Relaxed structures from a DFT study of these cases:
- a 2-atom Rh cluster on bare AlN(10-10)
- a single Rh adatom on bare AlN(10-10)
- a 3-atom Rh cluster on bare AlN(10-10)
- a 4-atom Rh cluster on bare AlN(10-10)
- a 5-atom Rh cluster on bare AlN(10-10)
- a 6-atom Rh cluster on bare AlN(10-10)

They can include metastable forms and reference structures, such as a clean host or a free molecule. Learned potentials proposed many of the starting structures, and made any amorphous part.

A slab (Al48N48Rh3, net moment 1 μB), relaxed in PBEsol with the first 48 atoms held:
99
Lattice="10.556 0 0 -4.6852 8.7729 0 0 0 27.4" pbc="T T F"
N 8.3 0.931 2
N 0.482 2.393 2
N 3.22 3.856 2
N 5.958 5.318 2
N -1.861 6.78 2
N 0.877 8.242 2
Al 1.306 0.851 2.201
Al 4.044 2.313 2.201
Al 6.782 3.775 2.201
Al -1.037 5.237 2.201
Al 1.701 6.699 2.201
Al 4.439 8.161 2.201
Al 6.656 0.716 2.763
N 3.024 0.928 2.84
Al -1.162 2.178 2.763
N 5.762 2.39 2.84
Al 1.576 3.64 2.763
N -2.057 3.853 2.84
Al 4.313 5.102 2.763
N 0.681 5.315 2.84
Al -3.505 6.564 2.763
N 3.419 6.777 2.84
Al -0.767 8.026 2.763
N -4.399 8.239 2.84
N 6.92 0.221 4.64
N -0.898 1.683 4.64
N 1.84 3.146 4.64
N 4.577 4.608 4.64
N -3.241 6.07 4.64
N -0.503 7.532 4.64
Al -0.01 0.019 4.68
Al 2.728 1.482 4.68
Al 5.466 2.944 4.68
Al -2.352 4.406 4.68
Al 0.386 5.868 4.68
Al 3.124 7.33 4.68
Al 5.277 0.003 5.512
N 1.644 0.218 5.535
Al 8.015 1.465 5.512
N 4.381 1.681 5.535
Al 0.197 2.927 5.512
N 7.119 3.143 5.535
Al 2.935 4.389 5.512
N -0.699 4.605 5.535
Al 5.672 5.852 5.512
N 2.039 6.067 5.535
Al -2.146 7.314 5.512
N 4.776 7.529 5.535
N 8.289 0.952 7.318
Al 4.104 2.201 7.349
N 0.447 2.402 7.336
N 3.208 3.878 7.33
Al -0.978 5.124 7.348
N 5.97 5.351 7.336
Al 1.76 6.589 7.34
N -1.871 6.801 7.318
Al 4.5 8.05 7.349
N 0.867 8.261 7.298
Al 1.352 0.728 7.358
Al 6.858 3.668 7.358
Al 6.615 0.776 8.171
N 2.989 0.979 8.22
Al 9.354 2.189 8.237
N 5.739 2.447 8.22
Al 1.562 3.635 8.185
Al 4.324 5.111 8.185
N 0.683 5.313 8.23
Al -3.492 6.603 8.237
N 3.419 6.775 8.23
Al -0.794 8.094 8.171
N -2.052 3.887 8.275
N 6.126 8.254 8.275
N 6.909 0.221 9.914
N -0.496 7.541 9.915
N 1.851 3.095 10.046
N 4.613 4.57 10.046
Al 0.359 5.89 10.015
Al 3.12 7.365 10.015
Al 0.064 0.006 10.141
Al 2.783 1.373 10.127
N 9.664 1.655 10.074
Al 5.526 2.838 10.127
Al 8.174 4.337 10.141
N -3.22 6.049 10.074
Al 0.153 2.993 10.725
Al 2.917 4.422 10.685
Al 5.642 5.925 10.725
Al 5.27 0.016 10.847
N 2.062 6.023 10.843
N 1.684 0.152 10.936
Al 7.949 1.432 10.93
N 4.413 1.622 10.899
N 7.151 3.072 10.936
Al -2.081 7.35 10.93
N -0.669 4.607 10.975
N 4.758 7.505 10.975
Rh 1.508 7.061 12.43
Rh -0.671 5.926 12.501
Rh 3.662 8.24 12.501

A slab (Al48N48Rh3, net moment 1 μB), relaxed in rev-vdW-DF2 with the first 48 atoms held:
99
Lattice="10.556 0 0 -4.6852 8.7729 0 0 0 27.4" pbc="T T F"
N 8.3 0.931 2
N 0.482 2.393 2
N 3.22 3.856 2
N 5.958 5.318 2
N -1.861 6.78 2
N 0.877 8.242 2
Al 1.306 0.851 2.201
Al 4.044 2.313 2.201
Al 6.782 3.775 2.201
Al -1.037 5.237 2.201
Al 1.701 6.699 2.201
Al 4.439 8.161 2.201
Al 6.656 0.716 2.763
N 3.024 0.928 2.84
Al -1.162 2.178 2.763
N 5.762 2.39 2.84
Al 1.576 3.64 2.763
N -2.057 3.853 2.84
Al 4.313 5.102 2.763
N 0.681 5.315 2.84
Al -3.505 6.564 2.763
N 3.419 6.777 2.84
Al -0.767 8.026 2.763
N -4.399 8.239 2.84
N 6.92 0.221 4.64
N -0.898 1.683 4.64
N 1.84 3.146 4.64
N 4.577 4.608 4.64
N -3.241 6.07 4.64
N -0.503 7.532 4.64
Al -0.01 0.019 4.68
Al 2.728 1.482 4.68
Al 5.466 2.944 4.68
Al -2.352 4.406 4.68
Al 0.386 5.868 4.68
Al 3.124 7.33 4.68
Al 5.277 0.003 5.512
N 1.644 0.218 5.535
Al 8.015 1.465 5.512
N 4.381 1.681 5.535
Al 0.197 2.927 5.512
N 7.119 3.143 5.535
Al 2.935 4.389 5.512
N -0.699 4.605 5.535
Al 5.672 5.852 5.512
N 2.039 6.067 5.535
Al -2.146 7.314 5.512
N 4.776 7.529 5.535
N 8.289 0.952 7.324
N 0.451 2.403 7.341
N 3.208 3.877 7.336
N 5.967 5.349 7.341
Al 1.759 6.59 7.345
N -1.872 6.801 7.324
N 0.866 8.263 7.305
Al 1.356 0.728 7.364
Al 4.105 2.199 7.357
Al 6.856 3.666 7.364
Al -0.979 5.123 7.354
Al 4.501 8.05 7.354
Al 6.618 0.772 8.19
N 2.992 0.975 8.235
Al 9.357 2.19 8.246
N 5.74 2.443 8.235
Al 1.563 3.638 8.198
Al 4.322 5.111 8.198
N 0.682 5.315 8.242
Al -3.494 6.602 8.246
N 3.418 6.776 8.242
Al -0.793 8.088 8.19
N -2.054 3.886 8.283
N 6.127 8.255 8.283
N 6.912 0.219 9.941
N -0.497 7.537 9.941
Al 0.361 5.888 10.033
Al 3.121 7.362 10.033
Al 2.78 1.378 10.147
N 9.664 1.657 10.088
Al 5.523 2.843 10.148
N 1.851 3.1 10.066
N 4.608 4.573 10.066
N -3.222 6.05 10.088
Al 0.061 0.006 10.153
Al 8.175 4.34 10.153
Al 2.918 4.42 10.726
Al 0.156 2.986 10.761
Al 5.646 5.918 10.761
Al 5.271 0.014 10.877
N 1.681 0.152 10.949
N 4.413 1.621 10.918
N 7.153 3.074 10.949
N 2.06 6.027 10.867
Al 7.953 1.434 10.959
N -0.667 4.605 10.984
Al -2.086 7.348 10.96
N 4.758 7.503 10.984
Rh 1.505 7.065 12.488
Rh -0.704 5.914 12.558
Rh 3.691 8.261 12.558

A slab (Al48N48Rh4), relaxed in r2SCAN+rVV10 with the first 48 atoms held:
100
Lattice="10.556 0 0 -4.6852 8.7729 0 0 0 27.4" pbc="T T F"
N 8.3 0.931 2
N 0.482 2.393 2
N 3.22 3.856 2
N 5.958 5.318 2
N -1.861 6.78 2
N 0.877 8.242 2
Al 1.306 0.851 2.201
Al 4.044 2.313 2.201
Al 6.782 3.775 2.201
Al -1.037 5.237 2.201
Al 1.701 6.699 2.201
Al 4.439 8.161 2.201
Al 6.656 0.716 2.763
N 3.024 0.928 2.84
Al -1.162 2.178 2.763
N 5.762 2.39 2.84
Al 1.576 3.64 2.763
N -2.057 3.853 2.84
Al 4.313 5.102 2.763
N 0.681 5.315 2.84
Al -3.505 6.564 2.763
N 3.419 6.777 2.84
Al -0.767 8.026 2.763
N -4.399 8.239 2.84
N 6.92 0.221 4.64
N -0.898 1.683 4.64
N 1.84 3.146 4.64
N 4.577 4.608 4.64
N -3.241 6.07 4.64
N -0.503 7.532 4.64
Al -0.01 0.019 4.68
Al 2.728 1.482 4.68
Al 5.466 2.944 4.68
Al -2.352 4.406 4.68
Al 0.386 5.868 4.68
Al 3.124 7.33 4.68
Al 5.277 0.003 5.512
N 1.644 0.218 5.535
Al 8.015 1.465 5.512
N 4.381 1.681 5.535
Al 0.197 2.927 5.512
N 7.119 3.143 5.535
Al 2.935 4.389 5.512
N -0.699 4.605 5.535
Al 5.672 5.852 5.512
N 2.039 6.067 5.535
Al -2.146 7.314 5.512
N 4.776 7.529 5.535
Al 1.372 0.749 7.326
N 8.278 0.943 7.296
N 0.483 2.42 7.3
Al 6.824 3.656 7.327
Al -0.965 5.136 7.331
N 5.933 5.326 7.313
N -1.855 6.808 7.315
Al 4.483 8.048 7.325
Al 4.096 2.195 7.36
N 3.202 3.882 7.353
Al 1.773 6.586 7.372
N 0.875 8.27 7.359
Al 9.367 2.221 8.125
N 6.152 8.242 8.141
Al 6.681 0.746 8.249
N 5.751 2.403 8.228
Al 1.54 3.653 8.233
N -2.075 3.884 8.162
Al 4.305 5.15 8.228
Al 7.033 6.584 8.152
Al -0.785 8.061 8.21
N 2.989 0.949 8.268
N 0.662 5.338 8.254
N 3.419 6.825 8.275
N 9.663 1.643 9.829
N -3.214 6.061 9.928
Al 5.844 8.766 9.898
Al 8.202 4.389 9.959
N 4.585 4.6 10.049
N 6.996 0.232 10.124
Al 2.726 1.464 10.145
Al 5.433 2.902 10.053
N 1.804 3.111 10.088
Al 0.432 5.856 10.104
N -0.496 7.525 10.074
Al 3.176 7.307 10.174
Al 5.255 0.128 10.71
Al 2.867 4.489 10.695
Al -2.211 7.348 10.741
N 7.122 3.12 10.79
N -0.709 4.564 10.814
N 1.586 0.16 10.898
N 4.383 1.66 10.892
Al 0.089 2.845 10.887
N 2.058 6.052 10.908
N 4.9 7.48 10.926
Al 8.15 1.55 10.958
Al 5.769 5.803 10.963
Rh 5.938 8.62 12.35
Rh 6.822 4.123 12.491
Rh -1.365 4.479 12.687
Rh -0.943 2.007 12.887

A slab (Al48N48Rh4, net moment 2 μB), relaxed in r2SCAN+rVV10 with the first 48 atoms held:
100
Lattice="10.556 0 0 -4.6852 8.7729 0 0 0 27.4" pbc="T T F"
N 8.3 0.931 2
N 0.482 2.393 2
N 3.22 3.856 2
N 5.958 5.318 2
N -1.861 6.78 2
N 0.877 8.242 2
Al 1.306 0.851 2.201
Al 4.044 2.313 2.201
Al 6.782 3.775 2.201
Al -1.037 5.237 2.201
Al 1.701 6.699 2.201
Al 4.439 8.161 2.201
Al 6.656 0.716 2.763
N 3.024 0.928 2.84
Al -1.162 2.178 2.763
N 5.762 2.39 2.84
Al 1.576 3.64 2.763
N -2.057 3.853 2.84
Al 4.313 5.102 2.763
N 0.681 5.315 2.84
Al -3.505 6.564 2.763
N 3.419 6.777 2.84
Al -0.767 8.026 2.763
N -4.399 8.239 2.84
N 6.92 0.221 4.64
N -0.898 1.683 4.64
N 1.84 3.146 4.64
N 4.577 4.608 4.64
N -3.241 6.07 4.64
N -0.503 7.532 4.64
Al -0.01 0.019 4.68
Al 2.728 1.482 4.68
Al 5.466 2.944 4.68
Al -2.352 4.406 4.68
Al 0.386 5.868 4.68
Al 3.124 7.33 4.68
Al 5.277 0.003 5.512
N 1.644 0.218 5.535
Al 8.015 1.465 5.512
N 4.381 1.681 5.535
Al 0.197 2.927 5.512
N 7.119 3.143 5.535
Al 2.935 4.389 5.512
N -0.699 4.605 5.535
Al 5.672 5.852 5.512
N 2.039 6.067 5.535
Al -2.146 7.314 5.512
N 4.776 7.529 5.535
Al 1.367 0.743 7.335
N 8.289 0.952 7.304
Al 4.096 2.2 7.341
N 0.471 2.414 7.304
N 3.2 3.869 7.313
N 5.933 5.331 7.334
Al 1.765 6.593 7.341
N -1.858 6.807 7.334
Al 4.494 8.05 7.335
N 0.877 8.266 7.313
Al 6.835 3.659 7.353
Al -0.97 5.127 7.353
Al 6.635 0.772 8.184
N 3.017 0.93 8.232
Al -1.192 2.234 8.174
N 5.721 2.425 8.24
Al 1.54 3.688 8.184
N -2.081 3.898 8.217
Al 4.281 5.095 8.212
N 0.676 5.367 8.239
Al -3.506 6.567 8.175
N 3.42 6.783 8.232
Al -0.743 8.049 8.212
N -4.398 8.237 8.214
N 6.919 0.223 9.939
N -0.896 1.68 9.926
N 1.839 3.147 9.939
Al -0.024 0.048 9.99
Al 2.748 1.494 10.028
N -3.218 6.027 10.041
Al 3.102 7.321 10.028
Al 5.526 2.888 10.121
Al -2.294 4.297 10.124
N 4.573 4.563 10.06
Al 0.399 5.787 10.121
N -0.463 7.511 10.06
Al 5.636 5.891 10.68
Al -2.159 7.366 10.68
N 1.644 0.177 10.855
Al 8.024 1.47 10.859
Al 0.188 2.922 10.859
N 7.154 3.067 10.89
N -0.655 4.533 10.89
N 4.81 7.506 10.855
N 4.38 1.619 10.962
Al 2.902 4.321 10.952
N 2.09 6.034 10.963
Al 0.668 8.763 10.953
Rh 0.952 1.134 12.475
Rh 3.199 2.346 12.492
Rh 2.14 7.419 12.493
Rh 4.397 8.613 12.474

A slab (Al48N48Rh4, net moment 4 μB), relaxed in r2SCAN+rVV10 with the first 48 atoms held:
100
Lattice="10.556 0 0 -4.6852 8.7729 0 0 0 27.4" pbc="T T F"
N 8.3 0.931 2
N 0.482 2.393 2
N 3.22 3.856 2
N 5.958 5.318 2
N -1.861 6.78 2
N 0.877 8.242 2
Al 1.306 0.851 2.201
Al 4.044 2.313 2.201
Al 6.782 3.775 2.201
Al -1.037 5.237 2.201
Al 1.701 6.699 2.201
Al 4.439 8.161 2.201
Al 6.656 0.716 2.763
N 3.024 0.928 2.84
Al -1.162 2.178 2.763
N 5.762 2.39 2.84
Al 1.576 3.64 2.763
N -2.057 3.853 2.84
Al 4.313 5.102 2.763
N 0.681 5.315 2.84
Al -3.505 6.564 2.763
N 3.419 6.777 2.84
Al -0.767 8.026 2.763
N -4.399 8.239 2.84
N 6.92 0.221 4.64
N -0.898 1.683 4.64
N 1.84 3.146 4.64
N 4.577 4.608 4.64
N -3.241 6.07 4.64
N -0.503 7.532 4.64
Al -0.01 0.019 4.68
Al 2.728 1.482 4.68
Al 5.466 2.944 4.68
Al -2.352 4.406 4.68
Al 0.386 5.868 4.68
Al 3.124 7.33 4.68
Al 5.277 0.003 5.512
N 1.644 0.218 5.535
Al 8.015 1.465 5.512
N 4.381 1.681 5.535
Al 0.197 2.927 5.512
N 7.119 3.143 5.535
Al 2.935 4.389 5.512
N -0.699 4.605 5.535
Al 5.672 5.852 5.512
N 2.039 6.067 5.535
Al -2.146 7.314 5.512
N 4.776 7.529 5.535
Al 1.367 0.741 7.344
N 8.298 0.955 7.331
Al 4.101 2.201 7.344
N 0.467 2.408 7.298
N 3.216 3.876 7.298
Al -0.982 5.12 7.341
N 5.939 5.333 7.331
Al 1.768 6.589 7.341
N -1.878 6.795 7.324
N 0.874 8.265 7.324
Al 6.845 3.658 7.357
Al 4.501 8.043 7.357
Al 1.548 3.692 8.143
Al 6.651 0.742 8.186
N 3.023 0.929 8.226
Al -1.161 2.224 8.201
N 5.744 2.401 8.238
N -2.067 3.884 8.24
Al 4.274 5.127 8.201
N 0.657 5.361 8.194
Al 7.032 6.583 8.186
N 3.398 6.803 8.24
Al -0.777 8.045 8.167
N -4.399 8.259 8.238
N 1.85 3.126 9.852
N 6.93 0.191 10.042
Al 2.718 1.5 10.044
N -0.883 1.669 10.016
N 4.581 4.587 10.017
N -3.221 6.044 10.043
N -0.495 7.517 10.023
Al 5.507 2.949 10.085
Al -2.292 4.361 10.133
Al 0.417 5.809 10.056
Al 3.127 7.255 10.133
Al 5.834 8.761 10.084
Al 5.226 0.1 10.674
Al 7.972 1.58 10.672
Al 5.601 5.951 10.671
Al -2.198 7.41 10.674
Al 0.247 2.963 10.846
Al 2.876 4.368 10.846
N 1.643 0.203 10.914
N 4.395 1.672 10.914
N 7.136 3.123 10.881
N -0.637 4.581 10.894
N 2.024 6.002 10.894
N 4.784 7.504 10.881
Rh 1.332 1.52 12.563
Rh 3.473 2.663 12.563
Rh 1.198 4.347 12.697
Rh 1.93 2.977 14.495

A slab (Al48N48Rh4, net moment 2 μB), relaxed in PBEsol with the first 48 atoms held:
100
Lattice="10.556 0 0 -4.6852 8.7729 0 0 0 27.4" pbc="T T F"
N 8.3 0.931 2
N 0.482 2.393 2
N 3.22 3.856 2
N 5.958 5.318 2
N -1.861 6.78 2
N 0.877 8.242 2
Al 1.306 0.851 2.201
Al 4.044 2.313 2.201
Al 6.782 3.775 2.201
Al -1.037 5.237 2.201
Al 1.701 6.699 2.201
Al 4.439 8.161 2.201
Al 6.656 0.716 2.763
N 3.024 0.928 2.84
Al -1.162 2.178 2.763
N 5.762 2.39 2.84
Al 1.576 3.64 2.763
N -2.057 3.853 2.84
Al 4.313 5.102 2.763
N 0.681 5.315 2.84
Al -3.505 6.564 2.763
N 3.419 6.777 2.84
Al -0.767 8.026 2.763
N -4.399 8.239 2.84
N 6.92 0.221 4.64
N -0.898 1.683 4.64
N 1.84 3.146 4.64
N 4.577 4.608 4.64
N -3.241 6.07 4.64
N -0.503 7.532 4.64
Al -0.01 0.019 4.68
Al 2.728 1.482 4.68
Al 5.466 2.944 4.68
Al -2.352 4.406 4.68
Al 0.386 5.868 4.68
Al 3.124 7.33 4.68
Al 5.277 0.003 5.512
N 1.644 0.218 5.535
Al 8.015 1.465 5.512
N 4.381 1.681 5.535
Al 0.197 2.927 5.512
N 7.119 3.143 5.535
Al 2.935 4.389 5.512
N -0.699 4.605 5.535
Al 5.672 5.852 5.512
N 2.039 6.067 5.535
Al -2.146 7.314 5.512
N 4.776 7.529 5.535
Al 1.371 0.742 7.34
N 8.289 0.951 7.306
Al 4.094 2.197 7.349
N 0.472 2.416 7.306
N 3.197 3.869 7.317
N 5.928 5.331 7.342
Al 1.768 6.594 7.348
N -1.855 6.81 7.339
Al 4.494 8.045 7.342
N 0.877 8.268 7.317
Al 6.833 3.658 7.359
Al -0.967 5.13 7.359
Al 6.636 0.773 8.191
Al -1.193 2.235 8.176
Al 1.539 3.69 8.193
N -2.081 3.9 8.224
Al 4.278 5.087 8.232
Al -3.503 6.564 8.185
Al -0.738 8.047 8.23
N -4.396 8.237 8.219
N 3.017 0.929 8.251
N 5.717 2.425 8.255
N 0.677 5.374 8.26
N 3.418 6.781 8.252
N 6.918 0.229 9.948
N -0.899 1.685 9.93
N 1.837 3.152 9.95
Al -0.022 0.048 9.994
N -3.205 6.016 10.047
Al 2.749 1.491 10.054
Al 5.525 2.866 10.145
Al -2.284 4.289 10.132
N 4.563 4.539 10.084
Al 0.409 5.789 10.147
Al 3.101 7.325 10.052
N -0.453 7.512 10.082
Al 5.654 5.853 10.698
Al -2.155 7.361 10.703
N 4.83 7.479 10.847
N 1.634 0.175 10.885
Al 8.031 1.464 10.881
Al 0.188 2.921 10.873
N 7.157 3.069 10.918
N -0.652 4.538 10.923
N 4.38 1.606 11.015
Al 2.902 4.29 11.001
N 2.107 6.036 11.036
Al 0.687 8.753 10.996
Rh 4.446 8.561 12.429
Rh 0.897 1.133 12.48
Rh 3.132 2.247 12.511
Rh 2.158 7.402 12.529

A slab (Al48N48Rh4, net moment 2 μB), relaxed in rev-vdW-DF2 with the first 48 atoms held:
100
Lattice="10.556 0 0 -4.6852 8.7729 0 0 0 27.4" pbc="T T F"
N 8.3 0.931 2
N 0.482 2.393 2
N 3.22 3.856 2
N 5.958 5.318 2
N -1.861 6.78 2
N 0.877 8.242 2
Al 1.306 0.851 2.201
Al 4.044 2.313 2.201
Al 6.782 3.775 2.201
Al -1.037 5.237 2.201
Al 1.701 6.699 2.201
Al 4.439 8.161 2.201
Al 6.656 0.716 2.763
N 3.024 0.928 2.84
Al -1.162 2.178 2.763
N 5.762 2.39 2.84
Al 1.576 3.64 2.763
N -2.057 3.853 2.84
Al 4.313 5.102 2.763
N 0.681 5.315 2.84
Al -3.505 6.564 2.763
N 3.419 6.777 2.84
Al -0.767 8.026 2.763
N -4.399 8.239 2.84
N 6.92 0.221 4.64
N -0.898 1.683 4.64
N 1.84 3.146 4.64
N 4.577 4.608 4.64
N -3.241 6.07 4.64
N -0.503 7.532 4.64
Al -0.01 0.019 4.68
Al 2.728 1.482 4.68
Al 5.466 2.944 4.68
Al -2.352 4.406 4.68
Al 0.386 5.868 4.68
Al 3.124 7.33 4.68
Al 5.277 0.003 5.512
N 1.644 0.218 5.535
Al 8.015 1.465 5.512
N 4.381 1.681 5.535
Al 0.197 2.927 5.512
N 7.119 3.143 5.535
Al 2.935 4.389 5.512
N -0.699 4.605 5.535
Al 5.672 5.852 5.512
N 2.039 6.067 5.535
Al -2.146 7.314 5.512
N 4.776 7.529 5.535
Al 1.37 0.742 7.346
N 8.289 0.952 7.314
N 0.471 2.417 7.314
N 3.198 3.87 7.323
N 5.931 5.332 7.346
N -1.857 6.809 7.344
Al 4.494 8.046 7.348
N 0.876 8.268 7.323
Al 4.097 2.198 7.355
Al 6.835 3.657 7.365
Al -0.968 5.127 7.366
Al 1.767 6.592 7.353
Al 6.637 0.768 8.207
Al -1.191 2.232 8.194
Al 1.542 3.687 8.209
N -2.081 3.899 8.24
Al 4.281 5.09 8.241
Al -3.503 6.565 8.198
Al -0.742 8.047 8.239
N -4.397 8.239 8.232
N 3.016 0.931 8.261
N 5.72 2.424 8.266
N 0.677 5.371 8.27
N 3.418 6.782 8.26
Al -0.019 0.046 10.014
N 6.918 0.224 9.971
N -0.897 1.683 9.955
N 1.838 3.151 9.972
Al 2.749 1.491 10.068
N 4.566 4.547 10.097
N -3.211 6.023 10.068
Al 3.102 7.321 10.064
N -0.46 7.514 10.096
Al 5.525 2.873 10.158
Al -2.29 4.296 10.154
Al 0.405 5.792 10.16
Al 5.65 5.859 10.736
Al -2.156 7.362 10.743
N 1.635 0.183 10.912
Al 8.029 1.464 10.909
Al 0.187 2.924 10.902
N 7.154 3.069 10.94
N -0.655 4.542 10.94
N 4.822 7.487 10.874
N 4.379 1.612 11.018
Al 2.906 4.296 11.024
N 2.103 6.037 11.039
Al 0.679 8.755 11.017
Rh 0.917 1.157 12.542
Rh 4.421 8.565 12.488
Rh 3.181 2.292 12.568
Rh 2.115 7.386 12.583

A slab (Al48N48Rh4, net moment 4 μB), relaxed in PBEsol with the first 48 atoms held:
100
Lattice="10.556 0 0 -4.6852 8.7729 0 0 0 27.4" pbc="T T F"
N 8.3 0.931 2
N 0.482 2.393 2
N 3.22 3.856 2
N 5.958 5.318 2
N -1.861 6.78 2
N 0.877 8.242 2
Al 1.306 0.851 2.201
Al 4.044 2.313 2.201
Al 6.782 3.775 2.201
Al -1.037 5.237 2.201
Al 1.701 6.699 2.201
Al 4.439 8.161 2.201
Al 6.656 0.716 2.763
N 3.024 0.928 2.84
Al -1.162 2.178 2.763
N 5.762 2.39 2.84
Al 1.576 3.64 2.763
N -2.057 3.853 2.84
Al 4.313 5.102 2.763
N 0.681 5.315 2.84
Al -3.505 6.564 2.763
N 3.419 6.777 2.84
Al -0.767 8.026 2.763
N -4.399 8.239 2.84
N 6.92 0.221 4.64
N -0.898 1.683 4.64
N 1.84 3.146 4.64
N 4.577 4.608 4.64
N -3.241 6.07 4.64
N -0.503 7.532 4.64
Al -0.01 0.019 4.68
Al 2.728 1.482 4.68
Al 5.466 2.944 4.68
Al -2.352 4.406 4.68
Al 0.386 5.868 4.68
Al 3.124 7.33 4.68
Al 5.277 0.003 5.512
N 1.644 0.218 5.535
Al 8.015 1.465 5.512
N 4.381 1.681 5.535
Al 0.197 2.927 5.512
N 7.119 3.143 5.535
Al 2.935 4.389 5.512
N -0.699 4.605 5.535
Al 5.672 5.852 5.512
N 2.039 6.067 5.535
Al -2.146 7.314 5.512
N 4.776 7.529 5.535
N 8.297 0.955 7.334
N 0.467 2.408 7.301
N 3.217 3.876 7.301
Al -0.984 5.12 7.344
N 5.939 5.333 7.334
Al 1.769 6.59 7.344
N -1.878 6.797 7.328
N 0.873 8.266 7.328
Al 1.37 0.739 7.354
Al 4.101 2.197 7.354
Al 6.845 3.655 7.365
Al 4.503 8.042 7.365
Al 1.548 3.692 8.146
Al 6.652 0.74 8.198
Al -1.162 2.223 8.208
Al 4.276 5.127 8.208
N 0.656 5.363 8.203
Al 7.033 6.581 8.198
Al -0.777 8.044 8.18
N 3.023 0.93 8.252
N 5.743 2.402 8.255
N -2.067 3.888 8.257
N 3.395 6.805 8.257
N -4.399 8.261 8.255
N 1.847 3.131 9.86
N -0.888 1.669 10.022
N 4.584 4.591 10.022
N -0.492 7.512 10.036
N 6.93 0.186 10.056
Al 2.717 1.502 10.084
Al 5.509 2.949 10.107
Al 0.42 5.803 10.064
N -3.217 6.041 10.056
Al 5.833 8.76 10.107
Al -2.286 4.359 10.153
Al 3.126 7.249 10.153
Al 5.224 0.101 10.693
Al 7.968 1.581 10.687
Al 5.603 5.955 10.687
Al -2.197 7.412 10.693
Al 0.245 2.951 10.858
N 7.136 3.13 10.916
Al 2.888 4.363 10.858
N -0.632 4.586 10.938
N 2.016 6.001 10.938
N 4.778 7.508 10.916
N 1.636 0.2 10.961
N 4.401 1.677 10.961
Rh 1.331 1.544 12.553
Rh 3.454 2.677 12.553
Rh 1.168 4.403 12.664
Rh 1.88 3.069 14.443

A slab (Al48N48Rh4, net moment 4 μB), relaxed in rev-vdW-DF2 with the first 48 atoms held:
100
Lattice="10.556 0 0 -4.6852 8.7729 0 0 0 27.4" pbc="T T F"
N 8.3 0.931 2
N 0.482 2.393 2
N 3.22 3.856 2
N 5.958 5.318 2
N -1.861 6.78 2
N 0.877 8.242 2
Al 1.306 0.851 2.201
Al 4.044 2.313 2.201
Al 6.782 3.775 2.201
Al -1.037 5.237 2.201
Al 1.701 6.699 2.201
Al 4.439 8.161 2.201
Al 6.656 0.716 2.763
N 3.024 0.928 2.84
Al -1.162 2.178 2.763
N 5.762 2.39 2.84
Al 1.576 3.64 2.763
N -2.057 3.853 2.84
Al 4.313 5.102 2.763
N 0.681 5.315 2.84
Al -3.505 6.564 2.763
N 3.419 6.777 2.84
Al -0.767 8.026 2.763
N -4.399 8.239 2.84
N 6.92 0.221 4.64
N -0.898 1.683 4.64
N 1.84 3.146 4.64
N 4.577 4.608 4.64
N -3.241 6.07 4.64
N -0.503 7.532 4.64
Al -0.01 0.019 4.68
Al 2.728 1.482 4.68
Al 5.466 2.944 4.68
Al -2.352 4.406 4.68
Al 0.386 5.868 4.68
Al 3.124 7.33 4.68
Al 5.277 0.003 5.512
N 1.644 0.218 5.535
Al 8.015 1.465 5.512
N 4.381 1.681 5.535
Al 0.197 2.927 5.512
N 7.119 3.143 5.535
Al 2.935 4.389 5.512
N -0.699 4.605 5.535
Al 5.672 5.852 5.512
N 2.039 6.067 5.535
Al -2.146 7.314 5.512
N 4.776 7.529 5.535
N 8.297 0.955 7.34
N 0.466 2.409 7.309
N 3.216 3.877 7.309
N 5.939 5.334 7.34
N -1.878 6.796 7.334
N 0.873 8.266 7.334
Al 1.369 0.738 7.358
Al 4.102 2.198 7.358
Al 6.846 3.656 7.37
Al -0.983 5.118 7.352
Al 1.77 6.588 7.352
Al 4.502 8.041 7.37
Al 6.652 0.74 8.211
Al -1.163 2.221 8.223
Al 1.55 3.688 8.167
Al 4.277 5.127 8.223
N 0.657 5.36 8.216
Al 7.033 6.581 8.211
Al -0.776 8.044 8.192
N 3.022 0.931 8.256
N 5.744 2.403 8.265
N -2.068 3.887 8.269
N 3.396 6.805 8.269
N -4.4 8.261 8.265
N 1.848 3.129 9.893
N -0.886 1.669 10.043
N 4.582 4.59 10.043
N 6.931 0.187 10.074
Al 2.721 1.496 10.086
Al 5.506 2.946 10.122
Al 0.42 5.805 10.081
N -3.219 6.042 10.074
N -0.492 7.512 10.053
Al 5.837 8.76 10.122
Al -2.291 4.358 10.17
Al 3.129 7.253 10.17
Al 5.23 0.091 10.732
Al 7.973 1.574 10.727
Al 5.605 5.947 10.727
Al -2.192 7.402 10.732
Al 0.245 2.953 10.895
N 7.135 3.125 10.935
Al 2.887 4.364 10.895
N -0.635 4.584 10.947
N 2.02 6.002 10.947
N 4.783 7.506 10.935
N 1.643 0.2 10.969
N 4.397 1.671 10.969
Rh 1.326 1.527 12.612
Rh 3.47 2.672 12.612
Rh 1.165 4.408 12.742
Rh 1.886 3.058 14.53
